Relaxed surfaces of GeSn2O6 (P42/mnm)

Miller indices refer to the conventional cell with roughly a = 4.6 Å, c = 9.2 Å. A slab's termination, or an adsorbate's site, needn't be the most stable one. Unless it was free, the lattice is the bulk crystal's, which may come from another functional.

A (110) slab with H added as an adsorbate (6 Ge, 1 H, 36 O and 12 Sn atoms, net moment 1 μB), relaxed in r2SCAN with the first 18 atoms held:
55
Lattice="6.572 0 0 0 9.2628 0 0 0 23.5864" pbc="T T F"
O 6.565 0.002 5.928
O 6.565 3.196 5.991
O 6.565 6.072 5.991
O 2 4.634 7.039
O 4.555 4.634 7.031
O 2.091 1.419 7.14
O 4.464 1.422 7.136
Sn 6.564 1.555 7.134
Ge 6.563 4.634 7.062
Sn 6.564 7.713 7.134
O 2.092 7.846 7.142
O 4.465 7.848 7.135
Sn 3.276 3.074 7.302
Sn 3.279 6.194 7.302
Ge 3.279 0.002 7.43
O 6.561 3.187 8.489
O 6.56 6.081 8.489
O 6.562 0.003 8.65
O 3.286 0.003 9.224
O 3.286 3.187 9.311
O 3.287 6.08 9.31
Ge -0.001 0.003 10.522
Sn 6.569 3.098 10.53
O 1.401 4.634 10.537
Sn 6.568 6.17 10.53
O 1.251 1.452 10.57
O 5.315 1.451 10.588
Sn 3.283 1.575 10.559
Ge 3.281 4.634 10.579
O 5.164 4.634 10.554
Sn 3.283 7.693 10.557
O 1.251 7.814 10.569
O 5.314 7.818 10.587
O 3.277 3.18 11.824
O 3.277 6.089 11.821
O 3.263 0.002 11.88
O 0.019 0.002 12.513
O 0.017 3.206 12.58
O 0.014 6.063 12.58
Ge 3.3 0.003 13.666
Sn 0.006 1.606 13.863
Sn 3.294 3.075 13.859
Sn 3.294 6.194 13.854
Sn 0.007 7.663 13.864
O 2.09 1.379 14.037
O 4.505 1.384 13.957
O 4.61 4.636 14.04
O 2.091 7.892 14.038
O 4.506 7.88 13.959
Ge 0.01 4.635 14.056
O 1.982 4.637 14.052
O 0.007 3.162 15.105
O 0.007 6.107 15.106
O 6.512 0.003 15.249
H 0.689 0.001 15.857

A (110) slab with H added as an adsorbate (6 Ge, 1 H, 36 O and 12 Sn atoms, net moment 1 μB), relaxed in r2SCAN with the first 18 atoms held:
55
Lattice="6.572 0 0 0 9.2628 0 0 0 23.5864" pbc="T T F"
O 6.565 0.002 5.928
O 6.565 3.196 5.991
O 6.565 6.072 5.991
O 2 4.634 7.039
O 4.555 4.634 7.031
O 2.091 1.419 7.14
O 4.464 1.422 7.136
Sn 6.564 1.555 7.134
Ge 6.563 4.634 7.062
Sn 6.564 7.713 7.134
O 2.092 7.846 7.142
O 4.465 7.848 7.135
Sn 3.276 3.074 7.302
Sn 3.279 6.194 7.302
Ge 3.279 0.002 7.43
O 6.561 3.187 8.489
O 6.56 6.081 8.489
O 6.562 0.003 8.65
O 3.285 9.241 9.218
O 3.286 3.213 9.292
O 3.286 6.079 9.323
Ge 6.569 0 10.525
O 1.252 1.474 10.546
Sn 3.282 1.571 10.496
Sn 6.567 3.097 10.536
Sn 6.568 6.181 10.532
O 1.258 7.805 10.534
O 5.311 1.474 10.558
O 1.385 4.63 10.566
O 5.177 4.632 10.585
Ge 3.28 4.656 10.589
Sn 3.281 7.677 10.613
O 5.305 7.805 10.552
O 3.271 3.174 11.751
O 3.276 0.043 11.85
O 3.271 6.064 11.874
O 0.01 9.249 12.419
O 0.022 6.091 12.591
O 0.011 3.168 12.664
Ge 3.295 0.014 13.638
Sn 3.308 3.072 13.732
O 4.498 1.435 13.92
Sn 0.014 1.476 13.868
Ge 0 4.681 13.898
O 2.082 7.92 13.901
O 4.501 7.912 13.896
O 2.105 1.441 13.975
O 1.952 4.529 14.048
O 4.635 4.561 13.961
Sn 3.283 6.199 13.998
Sn 0.006 7.714 13.98
O 6.488 3.167 15.149
O 0.009 6.036 15.086
O 0.004 0.025 15.185
H 0.413 3.252 15.967

A (110) slab (6 Ge, 36 O and 12 Sn atoms), relaxed in r2SCAN with the first 18 atoms held:
54
Lattice="6.572 0 0 0 9.2628 0 0 0 23.5864" pbc="T T F"
O 6.565 0.002 5.928
O 6.565 3.196 5.991
O 6.565 6.072 5.991
O 2 4.634 7.039
O 4.555 4.634 7.031
O 2.091 1.419 7.14
O 4.464 1.422 7.136
Sn 6.564 1.555 7.134
Ge 6.563 4.634 7.062
Sn 6.564 7.713 7.134
O 2.092 7.846 7.142
O 4.465 7.848 7.135
Sn 3.276 3.074 7.302
Sn 3.279 6.194 7.302
Ge 3.279 0.002 7.43
O 6.561 3.187 8.489
O 6.56 6.081 8.489
O 6.562 0.003 8.65
O 3.281 0.003 9.217
O 3.28 3.191 9.299
O 3.281 6.077 9.299
Ge 6.564 0.003 10.545
O 1.258 1.465 10.543
O 5.3 1.466 10.546
Sn 3.279 1.571 10.545
Sn 6.565 3.095 10.545
O 1.398 4.634 10.543
Ge 3.279 4.634 10.545
O 5.16 4.634 10.547
Sn 6.564 6.173 10.545
Sn 3.279 7.697 10.545
O 1.257 7.802 10.543
O 5.3 7.803 10.547
O 3.278 3.191 11.79
O 3.279 6.077 11.79
O 3.278 0.003 11.873
O 6.567 0.003 12.439
O 6.568 3.188 12.601
O 6.566 6.08 12.601
Ge 3.28 0.003 13.66
Sn 3.278 3.074 13.789
Sn 3.282 6.194 13.788
O 4.467 1.422 13.949
O 2.093 1.419 13.955
Sn 6.566 1.555 13.956
Ge 6.566 4.634 14.027
Sn 6.567 7.713 13.956
O 2.094 7.846 13.952
O 4.467 7.849 13.952
O 2.003 4.635 14.055
O 4.558 4.633 14.055
O 6.565 3.196 15.098
O 6.564 6.072 15.098
O 6.566 0.003 15.161
